Relaxed structures from a DFT study of the gas-phase silylation WBr5 + SiH4 → W(SiH3)Br4 + HBr

They can include metastable forms and fragments. Learned potentials proposed many of the starting structures.

The products' complex (5 Br, 4 H, 1 Si and 1 W atoms, doublet), relaxed in ωB97X-D3(BJ):
11
pbc="F F F"
W -0.415 1.179 0.117
Br -1.185 0.129 -1.973
Br 2.14 -1.518 -1.098
Br 0.779 2.834 -1.206
Br -2.354 2.266 1.008
Br 1.304 1.298 1.832
Si -0.109 -1.143 0.601
H -0.781 -2.242 -0.117
H 0.638 -1.669 1.761
H -1.296 -0.192 1.159
H 1.278 -0.942 -2.084
